Relaxed structures: F-43m VFeSb(100) on Fm-3m PbS(100)

2 cells of VFeSb(100) on 2 of PbS(100), with [001] along [001]; the film is strained by +3.6% and +3.6% in the plane and −2.0% along its normal. The learned potential PET-MAD placed the film on the substrate, for up to three pairs of terminations. DFT then relaxed up to 6 Å on each side of the interface, with the rest of the substrate held and the rest of the film rigid, and the same atoms of each slab alone.

The interface (16 Fe, 16 Pb, 16 S, 16 Sb and 16 V atoms), relaxed in r2SCAN+rVV10:
80
Lattice="4.2033 4.2033 0 -4.2033 4.2033 0 0 0 57.6" pbc="T T F"
Pb -2.097 2.104 6.624
Pb -2.097 6.307 6.624
S 0.006 0.008 6.67
S 0.006 4.211 6.67
S -2.096 2.099 9.401
Pb -4.201 4.201 9.445
Pb 0.003 4.201 9.445
S -2.096 6.302 9.401
S 0 0 12.554
Pb -2.102 2.102 12.554
Pb 2.102 2.102 12.554
S 0 4.203 12.554
Pb 0 0 15.526
S -2.102 2.102 15.526
S 2.102 2.102 15.526
Pb 0 4.203 15.526
S 0 0 18.498
Pb -2.102 2.102 18.498
Pb 2.102 2.102 18.498
S 0 4.203 18.498
Pb 0 0 21.471
S -2.102 2.102 21.471
S 2.102 2.102 21.471
Pb 0 4.203 21.471
Pb -1.999 2.109 24.326
S -0.108 4.218 24.313
S 4.099 4.199 24.314
Pb -2.011 6.313 24.323
Pb 1.334 4.173 27.248
Pb -2.869 4.319 27.245
S -0.805 2.147 27.885
S -0.569 6.347 27.896
Fe 1.429 6.357 29.118
V -0.83 2.153 30.282
Sb 1.419 4.089 30.313
Sb -2.787 4.421 30.314
V -0.539 6.355 30.282
Fe -0.685 4.259 31.701
Fe 3.517 4.258 31.703
Sb -0.697 2.157 33.105
V -2.806 4.252 33.113
V 1.399 4.265 33.113
Sb -0.706 6.359 33.106
Fe 1.399 2.153 34.509
Fe 1.399 6.357 34.509
V -0.702 2.152 35.914
Sb -2.804 4.255 35.915
Sb 1.399 4.255 35.915
V -0.702 6.355 35.914
Fe -0.702 4.255 37.321
Fe 3.501 4.255 37.321
Sb -0.702 2.154 38.727
V -2.804 4.254 38.726
V 1.399 4.254 38.726
Sb -0.702 6.357 38.727
Fe 1.399 2.153 40.133
Fe 1.399 6.357 40.133
V -0.702 2.152 41.539
Sb -2.804 4.255 41.539
Sb 1.399 4.255 41.539
V -0.702 6.355 41.539
Fe -0.702 4.255 42.946
Fe 3.501 4.255 42.946
Sb -0.702 2.154 44.351
V -2.804 4.254 44.351
V 1.399 4.254 44.351
Sb -0.702 6.357 44.351
Fe 1.399 2.153 45.758
Fe 1.399 6.357 45.758
Sb -2.803 4.257 47.127
Sb 1.402 4.253 47.127
V -0.7 2.154 47.213
V -0.697 6.356 47.213
Fe -0.7 4.26 48.565
Fe 3.502 4.259 48.566
V 1.402 3.951 49.812
V -2.798 4.566 49.811
Sb -0.976 2.16 50.117
Sb -0.425 6.365 50.117
Fe 1.401 2.157 51.019

The strained slab of F-43m VFeSb(100) alone (16 Fe, 16 Sb and 16 V atoms), relaxed in r2SCAN+rVV10:
48
Lattice="4.2033 4.2033 0 -4.2033 4.2033 0 0 0 35.84" pbc="T T F"
Fe 1.727 6.355 7.142
Sb 1.378 4.006 7.95
Sb -2.825 4.502 7.95
V -0.955 2.153 8.145
V -0.507 6.356 8.276
Fe 3.5 4.165 9.493
Fe -0.704 4.34 9.493
V 1.376 4.248 10.841
V -2.826 4.256 10.841
Sb -0.725 2.15 10.894
Sb -0.733 6.354 10.97
Fe 1.374 2.148 12.295
Fe 1.374 6.352 12.295
V -0.728 2.147 13.7
Sb -2.829 4.25 13.701
Sb 1.374 4.25 13.701
V -0.728 6.351 13.7
Fe -0.728 4.25 15.107
Fe 3.476 4.25 15.107
Sb -0.727 2.149 16.513
V -2.829 4.249 16.512
V 1.374 4.249 16.512
Sb -0.727 6.352 16.513
Fe 1.374 2.148 17.919
Fe 1.374 6.352 17.919
V -0.728 2.147 19.324
Sb -2.829 4.25 19.325
Sb 1.374 4.25 19.325
V -0.728 6.351 19.324
Fe -0.728 4.25 20.731
Fe 3.476 4.25 20.731
Sb -0.727 2.149 22.137
V -2.829 4.249 22.137
V 1.374 4.249 22.137
Sb -0.727 6.352 22.137
Fe 1.374 2.148 23.544
Fe 1.374 6.352 23.544
Sb 1.377 4.248 24.913
Sb -2.828 4.253 24.913
V -0.725 2.149 24.999
V -0.723 6.351 24.999
Fe -0.725 4.255 26.351
Fe 3.477 4.254 26.352
V 1.377 3.946 27.598
V -2.823 4.561 27.597
Sb -1.001 2.156 27.902
Sb -0.451 6.36 27.903
Fe 1.376 2.152 28.805
